Relaxed structures from a DFT study of an adlayer of CH on Si-terminated PtSi(011) (axes b < a < c)

They can include metastable forms and reference structures, such as a clean host or a free molecule. Learned potentials proposed many of the starting structures, and made any amorphous part.

A slab (C14H14Pt48Si48), relaxed in rev-vdW-DF2 with the first 48 atoms held:
124
Lattice="13.2958 0 0 -5.9615 11.8844 0 0 0 25" pbc="T T F"
Si 6.135 1.099 6
Si 12.101 1.52 6
Si 1.321 4.07 6
Si 7.286 4.491 6
Si -3.494 7.041 6
Si 2.472 7.462 6
Si 4.988 10.012 6
Si -2.342 10.433 6
Pt 3.877 0.831 6.859
Pt 8.06 2.352 6.859
Pt -0.938 3.802 6.859
Pt 3.245 5.323 6.859
Pt 7.544 6.773 6.859
Pt -1.569 8.294 6.859
Pt 2.729 9.744 6.859
Pt 6.912 11.265 6.859
Pt 10.164 0.376 7.21
Pt 1.167 1.826 7.21
Pt 5.35 3.347 7.21
Pt 9.648 4.797 7.21
Pt 0.535 6.318 7.21
Pt 4.834 7.768 7.21
Pt -4.279 9.289 7.21
Pt 0.019 10.739 7.21
Si 7.906 0.108 8.069
Si 10.422 2.658 8.069
Si 3.091 3.079 8.069
Si 5.607 5.629 8.069
Si -1.723 6.051 8.069
Si 0.793 8.601 8.069
Si 6.758 9.022 8.069
Si -4.021 11.572 8.069
Si 4.608 0.151 9.099
Si 7.124 2.701 9.099
Si -0.206 3.122 9.099
Si 2.31 5.672 9.099
Si 8.275 6.093 9.099
Si -2.505 8.643 9.099
Si 3.461 9.065 9.099
Si 5.977 11.615 9.099
Pt 0.567 0.984 9.958
Pt 4.866 2.433 9.958
Pt 9.049 3.955 9.958
Pt 0.051 5.405 9.958
Pt 4.234 6.926 9.958
Pt 8.533 8.376 9.958
Pt -0.58 9.897 9.958
Pt 3.719 11.347 9.958
Pt 6.966 0.503 10.2
Pt -3.226 10.883 10.171
Pt 11.165 1.976 10.305
Pt 2.15 3.371 10.309
Pt 6.342 4.91 10.284
Pt -2.66 6.384 10.318
Pt 1.479 7.899 10.267
Pt 5.786 9.341 10.288
Si 7.824 10.573 10.965
Si 8.911 1.717 11.111
Si 4.083 4.667 11.137
Si 6.559 7.192 11.144
Si 1.701 10.192 11.073
Si -0.832 7.822 11.242
Si 2.817 1.214 11.288
Si -1.957 4.245 11.272
Si 5.256 1.647 12.249
Si 0.614 4.546 12.214
Si 3.146 7.056 12.24
Si 4.218 10.464 12.24
Si -0.44 1.171 12.291
Si 8.021 4.107 12.288
Si 9.151 7.598 12.259
Pt 0.179 11.308 12.636
Pt -3.829 9.905 12.779
Pt 10.569 0.88 12.884
Pt 5.706 3.919 12.937
Pt 0.806 6.882 12.863
Pt 6.565 10.681 12.872
Pt 5.098 8.246 12.991
Pt 7.659 1.803 13.073
Pt 1.454 2.388 13.179
Pt 2.911 4.846 13.18
Pt 9.917 5.27 13.203
Pt 7.336 6.482 13.244
Pt 2.341 9.376 13.19
Pt -1.979 7.769 13.343
Pt -1.218 3.475 13.467
Pt 3.476 0.489 13.62
Si -1.557 10.155 13.625
C 4.021 6.52 14.097
C 7.002 0.256 14.361
Si -5.068 11.023 14.47
C 1.607 0.838 14.611
Si 9.406 2.128 14.569
Si -0.707 5.575 14.592
C 2.489 3.549 14.738
C 10.314 3.716 14.67
Si 5.505 5.683 14.807
C -2.36 6.333 14.777
H 3.38 7.02 14.833
Si 6.833 8.451 14.761
Si 2.467 11.119 14.881
C 9.905 0.393 15.034
Si 0.679 8.422 15.028
C -1.086 9.008 14.974
H 6.208 0.551 15.074
C 0.742 6.577 15.124
Si 4.078 2.792 15.235
C 5.513 3.891 15.195
H 1.656 6.066 15.44
C 4.202 1.046 15.479
H 1.745 3.773 15.515
C 6.719 6.802 15.549
H 10.783 0.128 15.636
H 1.732 1.23 15.632
H 6.443 3.509 15.639
C 2.125 9.436 15.553
H 10.492 4.151 15.659
H -2.944 6.584 15.669
C 7.715 9.773 15.652
H -1.677 8.902 15.894
H 2.956 8.889 16.02
H 4.452 0.337 16.268
H 7.449 6.469 16.296
H 7.775 9.774 16.748

A slab (C14H14Pt48Si48), relaxed in rev-vdW-DF2 with the first 48 atoms held:
124
Lattice="13.2958 0 0 -5.9615 11.8844 0 0 0 25" pbc="T T F"
Si 6.135 1.099 6
Si 12.101 1.52 6
Si 1.321 4.07 6
Si 7.286 4.491 6
Si -3.494 7.041 6
Si 2.472 7.462 6
Si 4.988 10.012 6
Si -2.342 10.433 6
Pt 3.877 0.831 6.859
Pt 8.06 2.352 6.859
Pt -0.938 3.802 6.859
Pt 3.245 5.323 6.859
Pt 7.544 6.773 6.859
Pt -1.569 8.294 6.859
Pt 2.729 9.744 6.859
Pt 6.912 11.265 6.859
Pt 10.164 0.376 7.21
Pt 1.167 1.826 7.21
Pt 5.35 3.347 7.21
Pt 9.648 4.797 7.21
Pt 0.535 6.318 7.21
Pt 4.834 7.768 7.21
Pt -4.279 9.289 7.21
Pt 0.019 10.739 7.21
Si 7.906 0.108 8.069
Si 10.422 2.658 8.069
Si 3.091 3.079 8.069
Si 5.607 5.629 8.069
Si -1.723 6.051 8.069
Si 0.793 8.601 8.069
Si 6.758 9.022 8.069
Si -4.021 11.572 8.069
Si 4.608 0.151 9.099
Si 7.124 2.701 9.099
Si -0.206 3.122 9.099
Si 2.31 5.672 9.099
Si 8.275 6.093 9.099
Si -2.505 8.643 9.099
Si 3.461 9.065 9.099
Si 5.977 11.615 9.099
Pt 0.567 0.984 9.958
Pt 4.866 2.433 9.958
Pt 9.049 3.955 9.958
Pt 0.051 5.405 9.958
Pt 4.234 6.926 9.958
Pt 8.533 8.376 9.958
Pt -0.58 9.897 9.958
Pt 3.719 11.347 9.958
Pt 6.975 0.492 10.217
Pt -3.23 10.89 10.158
Pt 2.15 3.381 10.346
Pt 6.348 4.913 10.254
Pt -2.66 6.387 10.308
Pt 1.464 7.887 10.263
Pt 5.8 9.344 10.317
Pt 11.181 1.973 10.352
Si 7.824 10.561 11.041
Si 8.899 1.736 11.104
Si 4.085 4.69 11.125
Si 6.564 7.186 11.132
Si 1.709 10.172 11.069
Si 2.914 1.195 11.202
Si -1.954 4.269 11.221
Si -0.839 7.814 11.263
Si 5.4 1.663 12.185
Si 0.575 4.502 12.23
Si 3.092 7.029 12.209
Si 4.231 10.435 12.218
Si 12.736 1.013 12.274
Si 8.055 4.122 12.29
Si 9.138 7.612 12.312
Pt -3.653 9.887 12.729
Pt 0.25 11.285 12.697
Pt 10.433 0.85 12.882
Pt 5.739 3.98 12.866
Pt 0.806 6.852 12.876
Pt 5.004 8.205 13.006
Pt 6.553 10.615 12.985
Pt 7.673 1.819 13.097
Pt 1.646 2.266 13.136
Pt 2.89 4.822 13.174
Pt 2.349 9.381 13.204
Pt 7.259 6.561 13.278
Pt 9.776 5.379 13.356
Pt -1.938 7.758 13.407
Pt 3.735 0.513 13.493
Pt -1.432 3.736 13.508
Si -1.468 10.145 13.721
C -0.302 2.096 13.804
C 3.987 6.463 14.12
C 7.021 0.275 14.431
Si -4.85 10.957 14.38
C 1.942 0.704 14.592
Si 4.166 2.669 14.62
Si 9.335 2.153 14.661
C 2.514 3.444 14.7
Si -0.862 5.754 14.656
H -0.404 1.603 14.78
C 10.18 3.784 14.794
H 3.334 6.962 14.845
Si 6.71 8.372 14.765
Si 5.466 5.625 14.853
C -2.513 6.448 14.939
Si 2.483 11.112 14.905
C 9.903 0.413 15.042
Si 0.757 8.395 15.045
C -1.009 8.976 15.035
C 5.526 3.803 15.111
C 0.721 6.551 15.149
H 6.249 0.532 15.167
C 7.37 9.941 15.427
H 6.458 3.402 15.528
H 1.568 5.945 15.478
H 10.805 0.146 15.606
H 2.014 1.151 15.592
H 1.855 3.627 15.557
C 2.189 9.422 15.581
C 6.595 6.794 15.667
H 10.354 4.194 15.795
H -3.099 6.791 15.796
H -1.582 8.866 15.965
H 3.037 8.895 16.039
H 6.879 10.335 16.33
H 7.314 6.505 16.442

A slab (C14H14Pt48Si48), relaxed in rev-vdW-DF2 with the first 48 atoms held:
124
Lattice="13.2958 0 0 -5.9615 11.8844 0 0 0 25" pbc="T T F"
Si 6.135 1.099 6
Si 12.101 1.52 6
Si 1.321 4.07 6
Si 7.286 4.491 6
Si -3.494 7.041 6
Si 2.472 7.462 6
Si 4.988 10.012 6
Si -2.342 10.433 6
Pt 3.877 0.831 6.859
Pt 8.06 2.352 6.859
Pt -0.938 3.802 6.859
Pt 3.245 5.323 6.859
Pt 7.544 6.773 6.859
Pt -1.569 8.294 6.859
Pt 2.729 9.744 6.859
Pt 6.912 11.265 6.859
Pt 10.164 0.376 7.21
Pt 1.167 1.826 7.21
Pt 5.35 3.347 7.21
Pt 9.648 4.797 7.21
Pt 0.535 6.318 7.21
Pt 4.834 7.768 7.21
Pt -4.279 9.289 7.21
Pt 0.019 10.739 7.21
Si 7.906 0.108 8.069
Si 10.422 2.658 8.069
Si 3.091 3.079 8.069
Si 5.607 5.629 8.069
Si -1.723 6.051 8.069
Si 0.793 8.601 8.069
Si 6.758 9.022 8.069
Si -4.021 11.572 8.069
Si 4.608 0.151 9.099
Si 7.124 2.701 9.099
Si -0.206 3.122 9.099
Si 2.31 5.672 9.099
Si 8.275 6.093 9.099
Si -2.505 8.643 9.099
Si 3.461 9.065 9.099
Si 5.977 11.615 9.099
Pt 0.567 0.984 9.958
Pt 4.866 2.433 9.958
Pt 9.049 3.955 9.958
Pt 0.051 5.405 9.958
Pt 4.234 6.926 9.958
Pt 8.533 8.376 9.958
Pt -0.58 9.897 9.958
Pt 3.719 11.347 9.958
Pt 6.976 0.482 10.21
Pt 6.354 4.924 10.235
Pt 1.49 7.89 10.241
Pt -3.23 10.877 10.157
Pt 11.168 1.967 10.292
Pt 2.129 3.405 10.34
Pt -2.66 6.367 10.313
Pt 5.78 9.342 10.309
Si 7.82 10.559 10.991
Si 8.936 1.693 11.134
Si 4.069 4.684 11.098
Si 6.557 7.192 11.145
Si 1.725 10.167 11.081
Si 2.808 1.236 11.174
Si -0.817 7.807 11.217
Si -1.964 4.226 11.251
Si 5.275 1.579 12.176
Si 0.597 4.486 12.209
Si 4.293 10.433 12.249
Si -0.371 0.996 12.303
Si 8.047 4.074 12.252
Si 3.152 6.962 12.332
Si 9.112 7.572 12.289
Pt -3.8 9.857 12.736
Pt 0.199 11.273 12.654
Pt 5.709 3.895 12.768
Pt 0.813 6.865 12.842
Pt 10.61 0.862 12.879
Pt 5.112 8.194 13.047
Pt 6.639 10.573 12.967
Pt 7.628 1.793 13.072
Pt 2.794 4.664 13.109
Pt 9.88 5.28 13.212
Pt 7.298 6.407 13.234
Pt 2.391 9.368 13.198
Pt -1.955 7.741 13.326
Pt 3.432 0.577 13.396
Pt -1.264 3.623 13.612
Si -1.576 10.154 13.596
Pt 1.008 1.941 14.109
C 3.978 6.423 14.08
C 6.983 0.248 14.388
Si 9.367 2.118 14.536
Si 3.922 2.674 14.48
Si -0.843 5.785 14.588
Si -4.931 10.672 14.63
C 10.167 3.771 14.688
Si 5.419 5.463 14.742
C -2.524 6.41 14.84
C 2.336 3.426 14.863
H 3.361 6.893 14.858
Si 6.756 8.172 14.86
C -1.077 9.009 14.938
Si 2.471 11.122 14.879
C 1.962 0.351 14.971
C 9.9 0.411 15.035
C 5.4 3.638 14.972
Si 0.704 8.45 15
H 6.224 0.507 15.137
C -0.41 2.668 15.105
C 0.704 6.61 15.117
H 6.282 3.177 15.432
H 1.56 6.03 15.467
C 6.629 6.505 15.583
C 2.143 9.445 15.567
H 10.767 0.154 15.656
H 10.312 4.179 15.697
H -3.157 6.721 15.675
C 7.607 9.498 15.746
H 2.051 3.974 15.767
H -1.658 8.879 15.861
H 2.338 0.578 15.979
H 2.962 8.899 16.054
H -0.678 2.537 16.162
H 7.351 6.13 16.316
H 7.505 9.584 16.835

A slab (C16H16Pt48Si48), relaxed in rev-vdW-DF2 with the first 48 atoms held:
128
Lattice="13.2958 0 0 -5.9615 11.8844 0 0 0 25" pbc="T T F"
Si 6.135 1.099 6
Si 12.101 1.52 6
Si 1.321 4.07 6
Si 7.286 4.491 6
Si -3.494 7.041 6
Si 2.472 7.462 6
Si 4.988 10.012 6
Si -2.342 10.433 6
Pt 3.877 0.831 6.859
Pt 8.06 2.352 6.859
Pt -0.938 3.802 6.859
Pt 3.245 5.323 6.859
Pt 7.544 6.773 6.859
Pt -1.569 8.294 6.859
Pt 2.729 9.744 6.859
Pt 6.912 11.265 6.859
Pt 10.164 0.376 7.21
Pt 1.167 1.826 7.21
Pt 5.35 3.347 7.21
Pt 9.648 4.797 7.21
Pt 0.535 6.318 7.21
Pt 4.834 7.768 7.21
Pt -4.279 9.289 7.21
Pt 0.019 10.739 7.21
Si 7.906 0.108 8.069
Si 10.422 2.658 8.069
Si 3.091 3.079 8.069
Si 5.607 5.629 8.069
Si -1.723 6.051 8.069
Si 0.793 8.601 8.069
Si 6.758 9.022 8.069
Si -4.021 11.572 8.069
Si 4.608 0.151 9.099
Si 7.124 2.701 9.099
Si -0.206 3.122 9.099
Si 2.31 5.672 9.099
Si 8.275 6.093 9.099
Si -2.505 8.643 9.099
Si 3.461 9.065 9.099
Si 5.977 11.615 9.099
Pt 0.567 0.984 9.958
Pt 4.866 2.433 9.958
Pt 9.049 3.955 9.958
Pt 0.051 5.405 9.958
Pt 4.234 6.926 9.958
Pt 8.533 8.376 9.958
Pt -0.58 9.897 9.958
Pt 3.719 11.347 9.958
Pt 6.933 0.419 10.216
Pt 11.189 2.024 10.246
Pt 2.127 3.353 10.237
Pt -2.709 6.352 10.225
Pt 5.76 9.355 10.2
Pt -3.265 10.945 10.249
Pt 6.357 4.946 10.344
Pt 1.536 7.934 10.255
Si 8.858 1.632 11.028
Si 4.053 4.596 11.009
Si -0.755 7.551 11.019
Si 7.709 10.577 11
Si 6.673 7.294 11.107
Si -1.777 4.293 11.167
Si 1.91 10.203 11.235
Si 2.987 1.305 11.342
Si 3.111 7.043 12.12
Si -1.687 9.806 12.144
Si -0.389 0.996 12.231
Si 7.931 3.896 12.187
Pt 10.485 0.701 12.626
Pt -3.978 9.602 12.616
Pt 0.83 6.584 12.704
Pt 0.148 11.056 12.732
Pt 9.852 5.153 12.836
Pt 5.058 8.197 12.778
Pt 5.561 3.631 12.898
Pt 7.03 6.002 13.035
Pt -1.377 3.082 13.099
Pt 3.052 4.9 13.102
Pt -1.886 7.549 13.098
Pt 6.634 10.601 13.098
Pt 7.831 1.717 13.204
Pt 1.423 2.219 13.185
Si 4.16 10.335 13.207
Si 8.97 7.414 13.316
Si 5.46 1.305 13.405
Pt 3.287 0.06 13.532
Pt 2.041 9.078 13.482
Si 0.684 4.447 13.733
Si 4.975 5.822 14.334
C 0.311 9.889 14.455
C 1.273 7.413 14.589
C -3.482 10.246 14.559
C 1.603 0.81 14.659
C 10.537 1.355 14.685
C 2.278 3.656 14.728
C 7.787 7.286 14.709
Si 4.018 3.046 14.811
C -0.753 4.279 14.833
Si -0.37 8.153 14.815
C 3.216 10.362 14.821
Si -5.108 10.999 14.841
Si 8.994 0.29 14.936
C 4.447 1.259 14.939
Si 9.343 2.793 14.904
Si -2.108 5.499 14.916
Si 6.41 8.491 14.894
C 4.854 7.529 15.001
C 9.582 4.593 15.061
H 11.484 1.19 15.211
C 5.345 4.236 15.209
H -2.826 9.631 15.174
H 1.927 6.84 15.252
H 0.6 10.496 15.328
H 3.927 7.891 15.449
H 8.693 5.084 15.465
C -1.845 7.243 15.456
C 6.682 10.198 15.481
H 1.98 1.247 15.596
C 8.001 1.692 15.552
H 7.982 6.713 15.625
H -0.656 3.597 15.692
H 1.84 3.8 15.729
H 3.459 9.808 15.733
H 6.249 4.04 15.795
H 4.604 0.716 15.877
H -2.686 7.761 15.933
H 7.017 1.813 15.999
H 5.878 10.761 15.967

A slab (C16H16Pt48Si48), relaxed in rev-vdW-DF2 with the first 48 atoms held:
128
Lattice="13.2958 0 0 -5.9615 11.8844 0 0 0 25" pbc="T T F"
Si 6.135 1.099 6
Si 12.101 1.52 6
Si 1.321 4.07 6
Si 7.286 4.491 6
Si -3.494 7.041 6
Si 2.472 7.462 6
Si 4.988 10.012 6
Si -2.342 10.433 6
Pt 3.877 0.831 6.859
Pt 8.06 2.352 6.859
Pt -0.938 3.802 6.859
Pt 3.245 5.323 6.859
Pt 7.544 6.773 6.859
Pt -1.569 8.294 6.859
Pt 2.729 9.744 6.859
Pt 6.912 11.265 6.859
Pt 10.164 0.376 7.21
Pt 1.167 1.826 7.21
Pt 5.35 3.347 7.21
Pt 9.648 4.797 7.21
Pt 0.535 6.318 7.21
Pt 4.834 7.768 7.21
Pt -4.279 9.289 7.21
Pt 0.019 10.739 7.21
Si 7.906 0.108 8.069
Si 10.422 2.658 8.069
Si 3.091 3.079 8.069
Si 5.607 5.629 8.069
Si -1.723 6.051 8.069
Si 0.793 8.601 8.069
Si 6.758 9.022 8.069
Si -4.021 11.572 8.069
Si 4.608 0.151 9.099
Si 7.124 2.701 9.099
Si -0.206 3.122 9.099
Si 2.31 5.672 9.099
Si 8.275 6.093 9.099
Si -2.505 8.643 9.099
Si 3.461 9.065 9.099
Si 5.977 11.615 9.099
Pt 0.567 0.984 9.958
Pt 4.866 2.433 9.958
Pt 9.049 3.955 9.958
Pt 0.051 5.405 9.958
Pt 4.234 6.926 9.958
Pt 8.533 8.376 9.958
Pt -0.58 9.897 9.958
Pt 3.719 11.347 9.958
Pt 6.944 0.445 10.223
Pt 2.136 3.387 10.208
Pt 6.352 4.988 10.25
Pt -2.712 6.365 10.233
Pt 1.545 7.933 10.224
Pt -3.264 10.906 10.227
Pt 11.159 1.995 10.32
Pt 5.776 9.336 10.277
Si -0.757 7.563 11.025
Si 7.748 10.566 11.036
Si 8.86 1.657 11.108
Si 4.036 4.596 11.063
Si -1.77 4.33 11.203
Si 6.677 7.264 11.184
Si 1.766 10.186 11.181
Si 3.098 1.272 11.283
Si -0.465 0.987 12.191
Si 8.012 3.986 12.191
Si 3.181 6.947 12.163
Si -1.662 9.858 12.162
Si 4.135 10.37 12.303
Pt 5.654 3.64 12.658
Pt 0.894 6.715 12.674
Pt -3.923 9.763 12.738
Pt 1.427 2.256 12.78
Pt 0.13 11.165 12.759
Pt 10.439 0.732 12.944
Pt 9.885 5.258 12.898
Pt 5.001 8.237 12.872
Pt -1.34 3.081 13.146
Pt 6.998 6.054 13.144
Pt -1.879 7.623 13.109
Pt 6.617 10.655 13.097
Pt 3.02 4.76 13.244
Pt 7.856 1.809 13.274
Si 8.951 7.513 13.274
Si 0.619 4.488 13.396
Si 5.504 1.417 13.511
Pt 2.143 9.194 13.48
Pt 3.314 0.275 13.608
C 0.293 9.958 14.42
C 1.549 1.074 14.487
C 11 1.981 14.6
C 1.368 7.523 14.555
Si 8.917 0.112 14.72
C 5.805 4.542 14.652
C 7.793 7.402 14.696
C -3.462 10.479 14.666
C -0.589 4.343 14.784
Si -0.301 8.199 14.765
Si -5.108 11.225 14.821
Si 4.254 3.404 14.919
Si -1.995 5.531 14.936
Si 6.436 8.624 14.907
C 4.455 1.586 15.024
Si 9.457 2.88 15.005
Si 4.584 5.933 14.958
C 9.658 4.691 15.127
C 4.844 7.727 15.121
C 2.778 10.289 15.123
H 6.692 4.295 15.247
H 2.024 6.968 15.226
H -2.83 9.874 15.318
H 0.508 10.571 15.309
H 11.605 1.499 15.381
H 1.795 1.679 15.374
C -1.746 7.282 15.448
C 6.692 10.354 15.446
H 4.003 8.3 15.525
C 8.314 1.613 15.617
C 3.264 4.799 15.578
H 8.836 5.249 15.581
H 8.033 6.843 15.609
H -0.37 3.731 15.671
H 5.839 10.886 15.886
H 4.555 1.057 15.977
H -2.571 7.795 15.958
H 2.298 4.896 16.072
H 2.503 9.925 16.12
H 7.445 1.643 16.278

A slab (C16H16Pt48Si48), relaxed in rev-vdW-DF2 with the first 48 atoms held:
128
Lattice="13.2958 0 0 -5.9615 11.8844 0 0 0 25" pbc="T T F"
Si 6.135 1.099 6
Si 12.101 1.52 6
Si 1.321 4.07 6
Si 7.286 4.491 6
Si -3.494 7.041 6
Si 2.472 7.462 6
Si 4.988 10.012 6
Si -2.342 10.433 6
Pt 3.877 0.831 6.859
Pt 8.06 2.352 6.859
Pt -0.938 3.802 6.859
Pt 3.245 5.323 6.859
Pt 7.544 6.773 6.859
Pt -1.569 8.294 6.859
Pt 2.729 9.744 6.859
Pt 6.912 11.265 6.859
Pt 10.164 0.376 7.21
Pt 1.167 1.826 7.21
Pt 5.35 3.347 7.21
Pt 9.648 4.797 7.21
Pt 0.535 6.318 7.21
Pt 4.834 7.768 7.21
Pt -4.279 9.289 7.21
Pt 0.019 10.739 7.21
Si 7.906 0.108 8.069
Si 10.422 2.658 8.069
Si 3.091 3.079 8.069
Si 5.607 5.629 8.069
Si -1.723 6.051 8.069
Si 0.793 8.601 8.069
Si 6.758 9.022 8.069
Si -4.021 11.572 8.069
Si 4.608 0.151 9.099
Si 7.124 2.701 9.099
Si -0.206 3.122 9.099
Si 2.31 5.672 9.099
Si 8.275 6.093 9.099
Si -2.505 8.643 9.099
Si 3.461 9.065 9.099
Si 5.977 11.615 9.099
Pt 0.567 0.984 9.958
Pt 4.866 2.433 9.958
Pt 9.049 3.955 9.958
Pt 0.051 5.405 9.958
Pt 4.234 6.926 9.958
Pt 8.533 8.376 9.958
Pt -0.58 9.897 9.958
Pt 3.719 11.347 9.958
Pt 6.925 0.391 10.225
Pt 11.168 1.96 10.207
Pt -2.719 6.393 10.207
Pt -3.273 10.934 10.22
Pt 2.124 3.315 10.29
Pt 6.364 5 10.255
Pt 1.508 7.901 10.341
Pt 5.799 9.335 10.251
Si 8.851 1.634 10.979
Si -1.915 4.254 11.007
Si 4.056 4.624 10.993
Si -0.787 7.596 11.035
Si 7.69 10.678 11.058
Si 6.746 7.293 11.208
Si 3.101 1.247 11.256
Si 1.896 10.194 11.253
Si 7.968 3.997 12.135
Si 0.568 4.242 12.175
Si 3.046 6.943 12.182
Si -1.515 9.933 12.23
Pt 5.565 3.612 12.646
Pt -3.968 9.61 12.594
Pt 10.336 0.651 12.713
Pt 9.879 5.269 12.752
Pt 0.707 6.476 12.933
Pt 5.01 8.048 12.86
Pt 1.5 2.142 12.971
Pt -1.354 3.127 12.976
Pt 0.427 11.219 13.025
Pt 7.751 1.875 13.093
Pt 2.975 4.728 13.097
Pt 7.037 5.963 13.136
Pt -1.887 7.698 13.096
Pt 6.609 10.423 13.136
Si 4.176 10.229 13.204
Si 8.907 7.464 13.296
Pt -2.551 11.869 13.278
Si 12.697 0.911 13.384
Si 5.323 1.431 13.414
Pt 2.029 8.919 13.522
C -0.389 4.808 14.085
Si 8.454 0.056 14.442
C 10.979 1.843 14.388
C 6.019 4.652 14.422
C -3.514 10.421 14.502
Si 3.118 2.797 14.613
C 0.361 9.88 14.614
Si -1.969 5.562 14.699
C 0.606 1.016 14.772
Si 9.447 2.776 14.758
H 0.326 4.45 14.837
C 7.806 7.222 14.759
C 1.252 7.41 14.758
C 3.167 10.264 14.774
C 4.172 1.33 14.865
Si 4.491 5.533 14.891
Si -0.387 8.185 14.894
Si -5.157 11.051 14.933
C 9.774 4.568 14.955
Si 6.359 8.319 14.965
C 4.751 7.371 15.083
H -2.915 9.769 15.144
H 6.585 4.06 15.152
H 11.359 1.338 15.289
H 1.871 6.824 15.438
C -1.86 7.247 15.433
C 8.28 1.576 15.485
C 3.125 4.424 15.479
H 8.984 5.125 15.469
H 3.891 7.913 15.489
C 6.667 10.062 15.484
H 0.47 1.685 15.63
H 0.772 10.29 15.553
H 8.091 6.657 15.654
H 4.366 0.86 15.835
H 3.384 9.879 15.776
H 5.842 10.625 15.941
H 2.233 4.789 16.002
H -2.712 7.667 15.978
H 7.439 1.749 16.163

A slab (C17H17Pt48Si48), relaxed in rev-vdW-DF2 with the first 48 atoms held:
130
Lattice="13.2958 0 0 -5.9615 11.8844 0 0 0 25" pbc="T T F"
Si 6.135 1.099 6
Si 12.101 1.52 6
Si 1.321 4.07 6
Si 7.286 4.491 6
Si -3.494 7.041 6
Si 2.472 7.462 6
Si 4.988 10.012 6
Si -2.342 10.433 6
Pt 3.877 0.831 6.859
Pt 8.06 2.352 6.859
Pt -0.938 3.802 6.859
Pt 3.245 5.323 6.859
Pt 7.544 6.773 6.859
Pt -1.569 8.294 6.859
Pt 2.729 9.744 6.859
Pt 6.912 11.265 6.859
Pt 10.164 0.376 7.21
Pt 1.167 1.826 7.21
Pt 5.35 3.347 7.21
Pt 9.648 4.797 7.21
Pt 0.535 6.318 7.21
Pt 4.834 7.768 7.21
Pt -4.279 9.289 7.21
Pt 0.019 10.739 7.21
Si 7.906 0.108 8.069
Si 10.422 2.658 8.069
Si 3.091 3.079 8.069
Si 5.607 5.629 8.069
Si -1.723 6.051 8.069
Si 0.793 8.601 8.069
Si 6.758 9.022 8.069
Si -4.021 11.572 8.069
Si 4.608 0.151 9.099
Si 7.124 2.701 9.099
Si -0.206 3.122 9.099
Si 2.31 5.672 9.099
Si 8.275 6.093 9.099
Si -2.505 8.643 9.099
Si 3.461 9.065 9.099
Si 5.977 11.615 9.099
Pt 0.567 0.984 9.958
Pt 4.866 2.433 9.958
Pt 9.049 3.955 9.958
Pt 0.051 5.405 9.958
Pt 4.234 6.926 9.958
Pt 8.533 8.376 9.958
Pt -0.58 9.897 9.958
Pt 3.719 11.347 9.958
Pt 6.941 0.399 10.247
Pt 11.191 1.991 10.209
Pt 2.115 3.353 10.215
Pt -2.722 6.373 10.22
Pt 1.557 7.938 10.242
Pt -3.282 10.928 10.236
Pt 6.352 4.985 10.267
Pt 5.782 9.332 10.265
Si 8.887 1.633 11.003
Si 4.046 4.589 11.001
Si -0.759 7.578 10.97
Si 7.678 10.664 11.036
Si -1.808 4.296 11.077
Si 3.055 1.286 11.213
Si 6.715 7.293 11.228
Si 1.915 10.183 11.291
Si 3.113 6.878 12.147
Si 7.937 3.845 12.155
Si -1.689 9.8 12.167
Pt 10.395 0.548 12.604
Pt 5.554 3.5 12.648
Pt 0.797 6.573 12.606
Pt -4.058 9.511 12.579
Pt 9.817 5.119 12.795
Pt 1.448 2.195 12.918
Pt 4.934 8.086 12.919
Pt 0.206 11.013 12.89
Pt -1.502 2.999 12.989
Pt -1.989 7.506 12.99
Pt 7.771 1.693 13.126
Pt 2.93 4.668 13.097
Pt 6.962 5.885 13.115
Pt 6.554 10.362 13.095
Si 12.779 0.836 13.167
Pt -2.672 11.839 13.209
Si 0.422 4.377 13.286
Si 8.847 7.354 13.286
Si 4.078 10.292 13.396
Si 5.245 1.37 13.529
Pt 2.042 8.93 13.543
C 10.812 1.71 14.307
C 5.969 4.565 14.412
C 6.715 0.428 14.502
C 0.246 9.632 14.463
C -3.589 10.38 14.454
C 1.219 7.243 14.559
C 0.495 0.971 14.709
Si 2.925 2.764 14.655
C -0.721 4.186 14.712
C 7.747 7.134 14.747
Si -0.455 7.917 14.724
C 3.918 1.266 14.835
Si 9.268 2.546 14.901
C 9.504 4.391 14.947
Si -2.179 5.286 14.88
Si 4.441 5.458 14.876
Si -5.229 11.017 14.902
Si 6.315 8.247 14.964
C 3.095 10.27 14.97
H 11.327 1.18 15.119
C 4.702 7.302 15.096
H -2.965 9.761 15.107
Si 8.356 0.065 15.239
H 6.542 3.994 15.156
H 1.842 6.627 15.204
C -1.961 7.059 15.329
H 6.092 0.553 15.4
H 8.651 4.921 15.376
H 0.498 10.126 15.414
H 0.247 1.636 15.541
C 3.049 4.392 15.499
H 3.849 7.821 15.544
C 6.619 10.003 15.457
H -0.492 3.535 15.566
H 8.033 6.567 15.64
H 4.052 0.778 15.807
H -2.782 7.599 15.814
H 3.429 9.738 15.87
H 5.789 10.561 15.911
H 2.173 4.807 16.011
C 8.836 1.412 16.283
H 9.45 1.348 17.188
